Relaxed structures from a DFT study of the reaction PH2* → PH* + H* (decomposition of an adsorbed fragment; the group's H moves to a surface Ge atom that is two bonds from its site, and its P atom bonds to a surface Ge atom that is two bonds from its site) at the two atoms of one dimer (Ge-PH2 and Ge-H) on otherwise clean Ge(001)-2×1

They can include metastable forms and reference structures, such as a clean host or a free molecule. Learned potentials proposed many of the starting structures, and made any amorphous part.

A slab (Ge112H35P), relaxed in r2SCAN+rVV10 with the first 64 atoms held:
148
Lattice="16.001 0 0 0 16.001 0 0 0 25" pbc="T T F"
H 2 0.829 6
H 6 0.829 6
H 10.001 0.829 6
H 14.001 0.829 6
H 2 3.171 6
H 6 3.171 6
H 10.001 3.171 6
H 14.001 3.171 6
H 2 4.829 6
H 6 4.829 6
H 10.001 4.829 6
H 14.001 4.829 6
H 2 7.171 6
H 6 7.171 6
H 10.001 7.171 6
H 14.001 7.171 6
H 2 8.83 6
H 6 8.83 6
H 10.001 8.83 6
H 14.001 8.83 6
H 2 11.172 6
H 6 11.172 6
H 10.001 11.172 6
H 14.001 11.172 6
H 2 12.83 6
H 6 12.83 6
H 10.001 12.83 6
H 14.001 12.83 6
H 2 15.172 6
H 6 15.172 6
H 10.001 15.172 6
H 14.001 15.172 6
Ge 2 2 7
Ge 6 2 7
Ge 10.001 2 7
Ge 14.001 2 7
Ge 2 6 7
Ge 6 6 7
Ge 10.001 6 7
Ge 14.001 6 7
Ge 2 10.001 7
Ge 6 10.001 7
Ge 10.001 10.001 7
Ge 14.001 10.001 7
Ge 2 14.001 7
Ge 6 14.001 7
Ge 10.001 14.001 7
Ge 14.001 14.001 7
Ge 0 2 8.414
Ge 4 2 8.414
Ge 8.001 2 8.414
Ge 12.001 2 8.414
Ge 0 6 8.414
Ge 4 6 8.414
Ge 8.001 6 8.414
Ge 12.001 6 8.414
Ge 0 10.001 8.414
Ge 4 10.001 8.414
Ge 8.001 10.001 8.414
Ge 12.001 10.001 8.414
Ge 0 14.001 8.414
Ge 4 14.001 8.414
Ge 8.001 14.001 8.414
Ge 12.001 14.001 8.414
Ge 4.014 0 9.827
Ge 7.939 0 9.826
Ge 12.011 0 9.827
Ge 15.937 0 9.824
Ge 4.058 3.999 9.822
Ge 7.987 3.997 9.82
Ge 12.061 3.998 9.823
Ge 15.983 4.001 9.826
Ge 4.01 8 9.825
Ge 7.952 8.001 9.821
Ge 12.021 8.001 9.821
Ge 15.936 8.001 9.826
Ge 4.057 12.002 9.822
Ge 7.987 12.004 9.821
Ge 12.06 12.002 9.825
Ge 15.982 12.001 9.827
Ge 1.967 -0.001 11.145
Ge 2.029 4.001 11.146
Ge 10.027 4 11.141
Ge 1.967 8.001 11.148
Ge 9.981 8.002 11.143
Ge 2.028 12.002 11.145
Ge 10.026 12.001 11.144
Ge 9.967 0.001 11.155
Ge 5.973 0 11.333
Ge 13.97 -0.001 11.331
Ge 6.029 3.992 11.321
Ge 14.027 4.005 11.334
Ge 5.98 8 11.316
Ge 13.972 8.001 11.338
Ge 6.028 12.008 11.32
Ge 14.026 11.994 11.335
Ge 2 2 12.534
Ge 10.005 2.006 12.54
Ge 2 6 12.538
Ge 10.048 5.994 12.508
Ge 1.997 10.003 12.536
Ge 10.038 10.007 12.515
Ge 2 14.001 12.536
Ge 10.004 13.998 12.542
Ge 6.001 2.001 12.796
Ge 14.002 2 12.79
Ge 5.988 5.998 12.769
Ge 13.985 5.998 12.803
Ge 5.982 10.003 12.77
Ge 13.982 10.001 12.806
Ge 5.999 13.999 12.794
Ge 14.002 13.999 12.789
Ge 0.087 1.87 14.129
Ge 8.09 1.861 14.138
Ge 3.912 2.129 14.13
Ge 11.919 2.131 14.135
Ge 3.916 5.87 14.133
Ge 11.885 5.907 14.124
Ge 8.106 6.022 14.05
Ge 0.082 6.127 14.126
Ge 0.08 9.87 14.128
Ge 8.094 9.976 14.063
Ge 3.91 10.134 14.132
Ge 11.88 10.09 14.125
Ge 3.912 13.872 14.131
Ge 11.92 13.871 14.136
Ge 0.086 14.126 14.13
Ge 8.087 14.139 14.136
Ge 3.013 0 14.917
Ge 11.018 0 14.918
Ge 0.985 4 14.916
Ge 9.045 3.953 14.941
Ge 3.016 8 14.913
Ge 0.983 11.996 14.919
Ge 9.043 12.047 14.935
Ge 8.823 7.994 15.333
Ge 11.323 7.998 15.292
Ge 8.626 -0.001 15.748
Ge 3.377 3.998 15.745
Ge 11.428 4.019 15.738
Ge 0.627 7.998 15.737
Ge 3.377 12.004 15.748
Ge 11.424 11.981 15.734
Ge 0.621 15.999 15.741
H 11.771 7.999 16.767
H 6.623 8.016 17.086
P 7.964 7.772 17.493
H 8.182 9.131 17.85

A slab (Ge112H35P), relaxed in r2SCAN+rVV10 with the first 64 atoms held:
148
Lattice="16.001 0 0 0 16.001 0 0 0 25" pbc="T T F"
H 2 0.829 6
H 6 0.829 6
H 10.001 0.829 6
H 14.001 0.829 6
H 2 3.171 6
H 6 3.171 6
H 10.001 3.171 6
H 14.001 3.171 6
H 2 4.829 6
H 6 4.829 6
H 10.001 4.829 6
H 14.001 4.829 6
H 2 7.171 6
H 6 7.171 6
H 10.001 7.171 6
H 14.001 7.171 6
H 2 8.83 6
H 6 8.83 6
H 10.001 8.83 6
H 14.001 8.83 6
H 2 11.172 6
H 6 11.172 6
H 10.001 11.172 6
H 14.001 11.172 6
H 2 12.83 6
H 6 12.83 6
H 10.001 12.83 6
H 14.001 12.83 6
H 2 15.172 6
H 6 15.172 6
H 10.001 15.172 6
H 14.001 15.172 6
Ge 2 2 7
Ge 6 2 7
Ge 10.001 2 7
Ge 14.001 2 7
Ge 2 6 7
Ge 6 6 7
Ge 10.001 6 7
Ge 14.001 6 7
Ge 2 10.001 7
Ge 6 10.001 7
Ge 10.001 10.001 7
Ge 14.001 10.001 7
Ge 2 14.001 7
Ge 6 14.001 7
Ge 10.001 14.001 7
Ge 14.001 14.001 7
Ge 0 2 8.414
Ge 4 2 8.414
Ge 8.001 2 8.414
Ge 12.001 2 8.414
Ge 0 6 8.414
Ge 4 6 8.414
Ge 8.001 6 8.414
Ge 12.001 6 8.414
Ge 0 10.001 8.414
Ge 4 10.001 8.414
Ge 8.001 10.001 8.414
Ge 12.001 10.001 8.414
Ge 0 14.001 8.414
Ge 4 14.001 8.414
Ge 8.001 14.001 8.414
Ge 12.001 14.001 8.414
Ge 4.065 0 9.823
Ge 7.99 0 9.827
Ge 12.062 0 9.825
Ge 15.986 0 9.827
Ge 4.017 4 9.826
Ge 7.941 3.999 9.824
Ge 12.014 3.996 9.82
Ge 15.941 4 9.822
Ge 4.065 8 9.825
Ge 7.98 8.001 9.821
Ge 12.05 8 9.821
Ge 15.989 8.001 9.826
Ge 4.016 12.001 9.825
Ge 7.941 12.002 9.824
Ge 12.015 12.004 9.819
Ge 15.941 12.002 9.822
Ge 2.033 0.001 11.143
Ge 1.97 4.001 11.144
Ge 9.976 3.998 11.143
Ge 2.034 8.002 11.147
Ge 10.021 8 11.142
Ge 1.97 12.001 11.145
Ge 9.977 11.998 11.14
Ge 10.035 -0.001 11.153
Ge 6.031 0 11.33
Ge 14.027 0 11.334
Ge 5.974 4.006 11.333
Ge 13.971 3.995 11.323
Ge 6.028 8.001 11.336
Ge 14.02 8.001 11.319
Ge 5.972 11.997 11.331
Ge 13.971 12.007 11.323
Ge 1.998 2.001 12.534
Ge 9.994 2.001 12.542
Ge 2.001 6 12.535
Ge 9.965 5.993 12.51
Ge 2 10.003 12.538
Ge 9.961 10.006 12.512
Ge 1.998 14.002 12.533
Ge 9.993 13.994 12.536
Ge 5.997 2.002 12.788
Ge 13.998 2.002 12.795
Ge 6.016 6 12.802
Ge 14.012 5.999 12.776
Ge 6.013 10.004 12.798
Ge 14.011 10.002 12.775
Ge 5.996 14 12.789
Ge 13.997 13.999 12.796
Ge 3.912 1.873 14.128
Ge 11.91 1.861 14.139
Ge 0.086 2.129 14.129
Ge 8.076 2.133 14.136
Ge 0.088 5.868 14.132
Ge 8.12 5.909 14.112
Ge 11.898 6.027 14.069
Ge 3.919 6.132 14.127
Ge 3.92 9.873 14.127
Ge 11.897 9.975 14.068
Ge 0.086 10.13 14.133
Ge 8.113 10.095 14.113
Ge 0.086 13.869 14.129
Ge 8.079 13.871 14.131
Ge 3.91 14.13 14.128
Ge 11.907 14.142 14.136
Ge 8.978 0.003 14.919
Ge 3.015 4.004 14.915
Ge 10.95 3.954 14.942
Ge 0.984 7.999 14.918
Ge 3.015 11.999 14.918
Ge 10.95 12.049 14.939
Ge 0.986 15.999 14.913
Ge 8.653 8.001 15.3
Ge 11.155 8.002 15.329
Ge 3.376 0.001 15.741
Ge 0.622 3.997 15.746
Ge 8.567 4.024 15.738
Ge 3.376 8.002 15.739
Ge 0.622 12.002 15.746
Ge 8.569 11.982 15.733
Ge 11.37 0.001 15.75
H 11.742 8.003 16.752
H 6.574 7.845 17.165
P 7.952 7.846 17.526
H 7.973 9.255 17.731

A slab (Ge112H35P), relaxed in r2SCAN+rVV10 with the first 64 atoms held:
148
Lattice="16.001 0 0 0 16.001 0 0 0 25" pbc="T T F"
H 2 0.829 6
H 6 0.829 6
H 10.001 0.829 6
H 14.001 0.829 6
H 2 3.171 6
H 6 3.171 6
H 10.001 3.171 6
H 14.001 3.171 6
H 2 4.829 6
H 6 4.829 6
H 10.001 4.829 6
H 14.001 4.829 6
H 2 7.171 6
H 6 7.171 6
H 10.001 7.171 6
H 14.001 7.171 6
H 2 8.83 6
H 6 8.83 6
H 10.001 8.83 6
H 14.001 8.83 6
H 2 11.172 6
H 6 11.172 6
H 10.001 11.172 6
H 14.001 11.172 6
H 2 12.83 6
H 6 12.83 6
H 10.001 12.83 6
H 14.001 12.83 6
H 2 15.172 6
H 6 15.172 6
H 10.001 15.172 6
H 14.001 15.172 6
Ge 2 2 7
Ge 6 2 7
Ge 10.001 2 7
Ge 14.001 2 7
Ge 2 6 7
Ge 6 6 7
Ge 10.001 6 7
Ge 14.001 6 7
Ge 2 10.001 7
Ge 6 10.001 7
Ge 10.001 10.001 7
Ge 14.001 10.001 7
Ge 2 14.001 7
Ge 6 14.001 7
Ge 10.001 14.001 7
Ge 14.001 14.001 7
Ge 0 2 8.414
Ge 4 2 8.414
Ge 8.001 2 8.414
Ge 12.001 2 8.414
Ge 0 6 8.414
Ge 4 6 8.414
Ge 8.001 6 8.414
Ge 12.001 6 8.414
Ge 0 10.001 8.414
Ge 4 10.001 8.414
Ge 8.001 10.001 8.414
Ge 12.001 10.001 8.414
Ge 0 14.001 8.414
Ge 4 14.001 8.414
Ge 8.001 14.001 8.414
Ge 12.001 14.001 8.414
Ge 4.055 0.005 9.831
Ge 7.962 0.004 9.826
Ge 12.021 0.012 9.847
Ge 15.966 0.003 9.83
Ge 4.007 3.994 9.81
Ge 7.954 3.984 9.83
Ge 12.063 3.97 9.811
Ge 15.96 4.001 9.811
Ge 4.052 8.011 9.811
Ge 7.984 8.004 9.815
Ge 12.078 8.019 9.806
Ge 15.986 8.003 9.83
Ge 4.021 11.995 9.835
Ge 7.946 12.002 9.84
Ge 11.997 11.997 9.844
Ge 15.941 11.997 9.818
Ge 2.015 -0.001 11.144
Ge 1.977 4.004 11.147
Ge 10.025 3.959 11.116
Ge 2.034 8.003 11.147
Ge 10.045 8.058 11.089
Ge 1.967 11.998 11.144
Ge 9.973 0.017 11.187
Ge 9.959 11.938 11.201
Ge 13.997 0.013 11.343
Ge 5.962 3.993 11.297
Ge 14.012 4.018 11.317
Ge 6.012 8.038 11.298
Ge 14.025 8.01 11.332
Ge 13.977 11.983 11.319
Ge 6.023 0.008 11.352
Ge 5.982 11.979 11.352
Ge 10.157 6.009 12.322
Ge 1.987 1.999 12.529
Ge 2.024 6.003 12.541
Ge 1.99 10.002 12.541
Ge 1.992 14 12.532
Ge 9.977 14.003 12.537
Ge 9.943 9.947 12.614
Ge 9.914 1.977 12.673
Ge 5.973 6.013 12.687
Ge 5.978 2.034 12.813
Ge 14.008 2.029 12.792
Ge 14.009 6.01 12.783
Ge 6.04 9.984 12.846
Ge 13.972 10 12.808
Ge 5.98 13.993 12.795
Ge 14.019 13.989 12.767
Ge 8.196 6.054 13.667
Ge 11.893 5.935 14.048
Ge 3.886 1.883 14.125
Ge 0.086 2.15 14.135
Ge 0.097 5.884 14.116
Ge 3.95 6.141 14.137
Ge 3.915 9.872 14.123
Ge 11.858 10.008 14.12
Ge 0.071 10.134 14.134
Ge 8.064 13.823 14.127
Ge 0.084 13.868 14.131
Ge 11.922 13.904 14.072
Ge 3.897 14.129 14.129
Ge 11.936 2.257 14.156
Ge 7.971 2.288 14.318
Ge 8.099 10.038 14.275
Ge 0.97 0.007 14.908
Ge 8.748 0.038 14.913
Ge 11.227 0.076 14.923
Ge 3.018 4.022 14.917
Ge 0.991 8.01 14.917
Ge 3.008 11.994 14.919
Ge 8.741 7.766 15.306
Ge 11.242 7.941 15.29
Ge 8.9 4.462 15.362
Ge 11.129 11.981 15.401
Ge 3.362 0.006 15.738
Ge 0.625 4.025 15.744
Ge 11.423 4.147 15.724
Ge 3.386 8.013 15.744
Ge 0.616 12 15.749
Ge 8.588 11.998 15.826
H 6.816 6.083 16.59
H 11.769 7.887 16.736
H 11.903 12.037 16.735
P 8.17 6.122 17.042

A slab (Ge112H35P), relaxed in r2SCAN+rVV10 with the first 64 atoms held:
148
Lattice="16.001 0 0 0 16.001 0 0 0 25" pbc="T T F"
H 2 0.829 6
H 6 0.829 6
H 10.001 0.829 6
H 14.001 0.829 6
H 2 3.171 6
H 6 3.171 6
H 10.001 3.171 6
H 14.001 3.171 6
H 2 4.829 6
H 6 4.829 6
H 10.001 4.829 6
H 14.001 4.829 6
H 2 7.171 6
H 6 7.171 6
H 10.001 7.171 6
H 14.001 7.171 6
H 2 8.83 6
H 6 8.83 6
H 10.001 8.83 6
H 14.001 8.83 6
H 2 11.172 6
H 6 11.172 6
H 10.001 11.172 6
H 14.001 11.172 6
H 2 12.83 6
H 6 12.83 6
H 10.001 12.83 6
H 14.001 12.83 6
H 2 15.172 6
H 6 15.172 6
H 10.001 15.172 6
H 14.001 15.172 6
Ge 2 2 7
Ge 6 2 7
Ge 10.001 2 7
Ge 14.001 2 7
Ge 2 6 7
Ge 6 6 7
Ge 10.001 6 7
Ge 14.001 6 7
Ge 2 10.001 7
Ge 6 10.001 7
Ge 10.001 10.001 7
Ge 14.001 10.001 7
Ge 2 14.001 7
Ge 6 14.001 7
Ge 10.001 14.001 7
Ge 14.001 14.001 7
Ge 0 2 8.414
Ge 4 2 8.414
Ge 8.001 2 8.414
Ge 12.001 2 8.414
Ge 0 6 8.414
Ge 4 6 8.414
Ge 8.001 6 8.414
Ge 12.001 6 8.414
Ge 0 10.001 8.414
Ge 4 10.001 8.414
Ge 8.001 10.001 8.414
Ge 12.001 10.001 8.414
Ge 0 14.001 8.414
Ge 4 14.001 8.414
Ge 8.001 14.001 8.414
Ge 12.001 14.001 8.414
Ge 4.061 0.004 9.834
Ge 7.983 0.001 9.833
Ge 12.029 0.009 9.849
Ge 15.969 0.002 9.833
Ge 4.008 3.992 9.815
Ge 7.952 3.996 9.813
Ge 12.046 3.98 9.801
Ge 15.949 3.996 9.82
Ge 4.053 8.011 9.812
Ge 7.984 8.007 9.813
Ge 12.082 8.018 9.798
Ge 15.996 8.003 9.822
Ge 4.023 11.996 9.838
Ge 7.943 11.998 9.837
Ge 11.991 11.993 9.843
Ge 15.933 12.001 9.826
Ge 2.021 0 11.145
Ge 10.007 3.942 11.092
Ge 1.974 4 11.148
Ge 2.036 8.002 11.149
Ge 10.05 8.049 11.088
Ge 1.966 12.002 11.146
Ge 9.993 0.022 11.205
Ge 9.951 11.967 11.202
Ge 14.006 0.011 11.349
Ge 5.971 3.98 11.296
Ge 13.989 3.983 11.323
Ge 6.014 8.034 11.301
Ge 14.036 8.005 11.315
Ge 13.96 12.005 11.334
Ge 6.036 0.004 11.351
Ge 5.986 11.988 11.361
Ge 10.142 5.997 12.308
Ge 1.986 1.999 12.536
Ge 2.028 6 12.538
Ge 1.991 10.003 12.537
Ge 1.993 14.002 12.536
Ge 9.968 2.033 12.614
Ge 9.928 9.954 12.604
Ge 9.983 13.993 12.558
Ge 5.968 6.004 12.684
Ge 5.997 2.02 12.819
Ge 13.963 2.006 12.827
Ge 14.048 5.999 12.752
Ge 6.023 9.985 12.848
Ge 14.001 9.997 12.787
Ge 5.997 14.001 12.812
Ge 13.988 14.002 12.804
Ge 8.191 6.026 13.668
Ge 11.925 5.993 13.984
Ge 3.897 1.875 14.129
Ge 0.073 2.136 14.134
Ge 0.109 5.873 14.122
Ge 3.947 6.134 14.137
Ge 3.904 9.875 14.129
Ge 11.898 9.951 14.115
Ge 0.082 10.131 14.138
Ge 0.081 13.875 14.134
Ge 3.901 14.133 14.136
Ge 11.851 1.938 14.169
Ge 8.083 13.868 14.16
Ge 11.899 14.141 14.153
Ge 8.041 2.146 14.269
Ge 8.087 10.005 14.283
Ge 0.978 0.006 14.92
Ge 3.021 4.01 14.917
Ge 0.993 8.002 14.919
Ge 3.002 12.002 14.923
Ge 10.955 12.034 14.965
Ge 9.021 15.997 14.985
Ge 11.277 4.048 15.305
Ge 8.794 4.361 15.323
Ge 8.721 7.729 15.314
Ge 11.214 7.917 15.31
Ge 3.368 0.005 15.747
Ge 0.63 4.008 15.744
Ge 3.384 8.007 15.745
Ge 0.613 12.005 15.748
Ge 11.403 0.026 15.755
Ge 8.589 11.987 15.79
H 6.845 6.012 16.668
H 11.79 7.87 16.736
H 11.794 4.162 16.75
P 8.224 6.031 17.04

A slab (Ge112H35P), relaxed in r2SCAN+rVV10 with the first 64 atoms held:
148
Lattice="16.001 0 0 0 16.001 0 0 0 25" pbc="T T F"
H 2 0.829 6
H 6 0.829 6
H 10.001 0.829 6
H 14.001 0.829 6
H 2 3.171 6
H 6 3.171 6
H 10.001 3.171 6
H 14.001 3.171 6
H 2 4.829 6
H 6 4.829 6
H 10.001 4.829 6
H 14.001 4.829 6
H 2 7.171 6
H 6 7.171 6
H 10.001 7.171 6
H 14.001 7.171 6
H 2 8.83 6
H 6 8.83 6
H 10.001 8.83 6
H 14.001 8.83 6
H 2 11.172 6
H 6 11.172 6
H 10.001 11.172 6
H 14.001 11.172 6
H 2 12.83 6
H 6 12.83 6
H 10.001 12.83 6
H 14.001 12.83 6
H 2 15.172 6
H 6 15.172 6
H 10.001 15.172 6
H 14.001 15.172 6
Ge 2 2 7
Ge 6 2 7
Ge 10.001 2 7
Ge 14.001 2 7
Ge 2 6 7
Ge 6 6 7
Ge 10.001 6 7
Ge 14.001 6 7
Ge 2 10.001 7
Ge 6 10.001 7
Ge 10.001 10.001 7
Ge 14.001 10.001 7
Ge 2 14.001 7
Ge 6 14.001 7
Ge 10.001 14.001 7
Ge 14.001 14.001 7
Ge 0 2 8.414
Ge 4 2 8.414
Ge 8.001 2 8.414
Ge 12.001 2 8.414
Ge 0 6 8.414
Ge 4 6 8.414
Ge 8.001 6 8.414
Ge 12.001 6 8.414
Ge 0 10.001 8.414
Ge 4 10.001 8.414
Ge 8.001 10.001 8.414
Ge 12.001 10.001 8.414
Ge 0 14.001 8.414
Ge 4 14.001 8.414
Ge 8.001 14.001 8.414
Ge 12.001 14.001 8.414
Ge 4.07 0.002 9.824
Ge 7.996 0.005 9.826
Ge 12.065 0.003 9.825
Ge 15.991 0 9.826
Ge 4.022 4 9.821
Ge 7.947 3.999 9.818
Ge 12.043 3.99 9.801
Ge 15.957 3.998 9.817
Ge 4.059 8.004 9.825
Ge 7.979 8.001 9.819
Ge 12.046 8.009 9.829
Ge 15.982 8.001 9.824
Ge 3.998 12.006 9.819
Ge 7.943 11.999 9.829
Ge 11.98 11.986 9.849
Ge 15.926 12.003 9.821
Ge 2.04 -0.001 11.144
Ge 1.981 4.003 11.146
Ge 10.006 3.951 11.099
Ge 2.026 8.004 11.144
Ge 1.955 12.006 11.143
Ge 10.007 7.999 11.155
Ge 9.934 11.945 11.218
Ge 10.038 15.973 11.152
Ge 6.039 0.011 11.329
Ge 5.979 4.009 11.324
Ge 13.992 3.985 11.31
Ge 6.031 8.023 11.33
Ge 14.018 8.013 11.325
Ge 5.958 12.04 11.304
Ge 13.96 12.013 11.327
Ge 14.035 15.99 11.329
Ge 10.032 5.946 12.434
Ge 2.012 2.002 12.531
Ge 10.009 1.989 12.539
Ge 2.014 6.005 12.535
Ge 1.98 10.004 12.531
Ge 2.009 14.003 12.541
Ge 10.047 13.987 12.536
Ge 9.951 9.921 12.648
Ge 14.042 5.99 12.749
Ge 6.012 2.014 12.789
Ge 14.022 1.995 12.78
Ge 5.997 6.014 12.779
Ge 13.989 10.014 12.786
Ge 5.964 10.056 12.756
Ge 6.031 14.022 12.796
Ge 13.986 14.005 12.806
Ge 8.158 5.803 13.977
Ge 11.934 5.978 14.029
Ge 11.945 1.829 14.128
Ge 3.924 1.886 14.126
Ge 0.101 2.126 14.124
Ge 8.094 2.157 14.14
Ge 0.098 5.868 14.127
Ge 3.923 6.15 14.142
Ge 3.895 9.903 14.111
Ge 0.069 10.145 14.132
Ge 11.894 10.074 14.119
Ge 0.084 13.873 14.126
Ge 8.138 13.93 14.112
Ge 11.897 14.064 14.125
Ge 3.936 14.151 14.129
Ge 7.96 10.336 14.215
Ge 9.035 0.043 14.887
Ge 10.993 3.914 14.938
Ge 3.023 4.015 14.916
Ge 0.967 8.011 14.906
Ge 3.013 12.033 14.915
Ge 0.995 15.996 14.913
Ge 8.88 7.807 15.123
Ge 11.344 7.998 15.305
Ge 11.216 12.072 15.378
H 6.32 8.19 15.564
Ge 3.387 0.016 15.741
Ge 0.63 3.997 15.741
Ge 8.599 4.039 15.741
Ge 3.359 8.035 15.734
Ge 0.622 12.013 15.746
Ge 11.411 15.962 15.71
Ge 8.682 12.162 15.821
P 7.308 9.019 16.187
H 11.949 12.034 16.737
H 11.744 7.906 16.788

A slab (Ge112H35P), relaxed in r2SCAN+rVV10 with the first 64 atoms held:
148
Lattice="16.001 0 0 0 16.001 0 0 0 25" pbc="T T F"
H 2 0.829 6
H 6 0.829 6
H 10.001 0.829 6
H 14.001 0.829 6
H 2 3.171 6
H 6 3.171 6
H 10.001 3.171 6
H 14.001 3.171 6
H 2 4.829 6
H 6 4.829 6
H 10.001 4.829 6
H 14.001 4.829 6
H 2 7.171 6
H 6 7.171 6
H 10.001 7.171 6
H 14.001 7.171 6
H 2 8.83 6
H 6 8.83 6
H 10.001 8.83 6
H 14.001 8.83 6
H 2 11.172 6
H 6 11.172 6
H 10.001 11.172 6
H 14.001 11.172 6
H 2 12.83 6
H 6 12.83 6
H 10.001 12.83 6
H 14.001 12.83 6
H 2 15.172 6
H 6 15.172 6
H 10.001 15.172 6
H 14.001 15.172 6
Ge 2 2 7
Ge 6 2 7
Ge 10.001 2 7
Ge 14.001 2 7
Ge 2 6 7
Ge 6 6 7
Ge 10.001 6 7
Ge 14.001 6 7
Ge 2 10.001 7
Ge 6 10.001 7
Ge 10.001 10.001 7
Ge 14.001 10.001 7
Ge 2 14.001 7
Ge 6 14.001 7
Ge 10.001 14.001 7
Ge 14.001 14.001 7
Ge 0 2 8.414
Ge 4 2 8.414
Ge 8.001 2 8.414
Ge 12.001 2 8.414
Ge 0 6 8.414
Ge 4 6 8.414
Ge 8.001 6 8.414
Ge 12.001 6 8.414
Ge 0 10.001 8.414
Ge 4 10.001 8.414
Ge 8.001 10.001 8.414
Ge 12.001 10.001 8.414
Ge 0 14.001 8.414
Ge 4 14.001 8.414
Ge 8.001 14.001 8.414
Ge 12.001 14.001 8.414
Ge 7.984 -0.001 9.833
Ge 15.97 -0.001 9.833
Ge 4.022 4.004 9.838
Ge 7.942 4.003 9.837
Ge 11.989 4.007 9.843
Ge 15.932 4 9.825
Ge 4.052 7.99 9.809
Ge 7.986 7.994 9.812
Ge 12.081 7.983 9.799
Ge 15.995 7.998 9.822
Ge 4.007 12.01 9.813
Ge 7.954 12.005 9.813
Ge 12.047 12.021 9.8
Ge 15.949 12.005 9.82
Ge 4.062 15.997 9.833
Ge 12.03 15.992 9.849
Ge 2.022 0.001 11.144
Ge 1.965 3.998 11.144
Ge 2.036 8 11.147
Ge 10.05 7.953 11.09
Ge 1.974 12.001 11.148
Ge 10.009 12.056 11.094
Ge 9.949 4.033 11.204
Ge 9.995 15.977 11.205
Ge 13.96 3.997 11.332
Ge 6.013 7.965 11.296
Ge 14.035 7.996 11.315
Ge 5.97 12.023 11.292
Ge 13.989 12.018 11.322
Ge 6.036 15.996 11.35
Ge 14.007 15.99 11.349
Ge 5.986 4.013 11.36
Ge 10.144 10.004 12.315
Ge 1.992 1.999 12.536
Ge 1.989 5.998 12.533
Ge 2.032 10.001 12.54
Ge 1.988 14.003 12.535
Ge 9.981 2.006 12.563
Ge 9.923 6.048 12.605
Ge 9.968 13.966 12.613
Ge 5.964 9.997 12.673
Ge 5.996 2 12.81
Ge 13.987 2 12.802
Ge 6.021 6.017 12.846
Ge 14.001 6.003 12.788
Ge 14.051 10.003 12.751
Ge 5.999 13.982 12.817
Ge 13.966 13.995 12.827
Ge 8.183 9.978 13.659
Ge 11.927 10.007 13.989
Ge 3.902 1.87 14.135
Ge 0.079 2.122 14.133
Ge 0.082 5.867 14.137
Ge 11.897 6.046 14.113
Ge 3.902 6.13 14.126
Ge 3.954 9.867 14.137
Ge 0.11 10.124 14.121
Ge 0.076 13.86 14.134
Ge 3.9 14.128 14.127
Ge 11.901 1.859 14.155
Ge 8.078 2.133 14.165
Ge 11.854 14.069 14.168
Ge 8.081 6.005 14.284
Ge 8.041 13.852 14.264
Ge 3.005 4.002 14.92
Ge 0.997 7.995 14.916
Ge 3.031 11.991 14.919
Ge 0.977 15.99 14.918
Ge 9.016 0.005 14.985
Ge 10.952 3.964 14.962
Ge 11.217 8.083 15.312
Ge 8.721 8.275 15.312
Ge 8.804 11.64 15.319
Ge 11.289 11.958 15.306
Ge 0.614 3.993 15.746
Ge 3.389 7.996 15.748
Ge 0.636 11.989 15.743
Ge 3.369 15.997 15.746
Ge 8.586 4.019 15.791
Ge 11.4 15.977 15.757
H 11.78 8.13 16.743
H 11.791 11.845 16.757
P 7.95 9.986 16.869
H 8.967 9.972 17.868
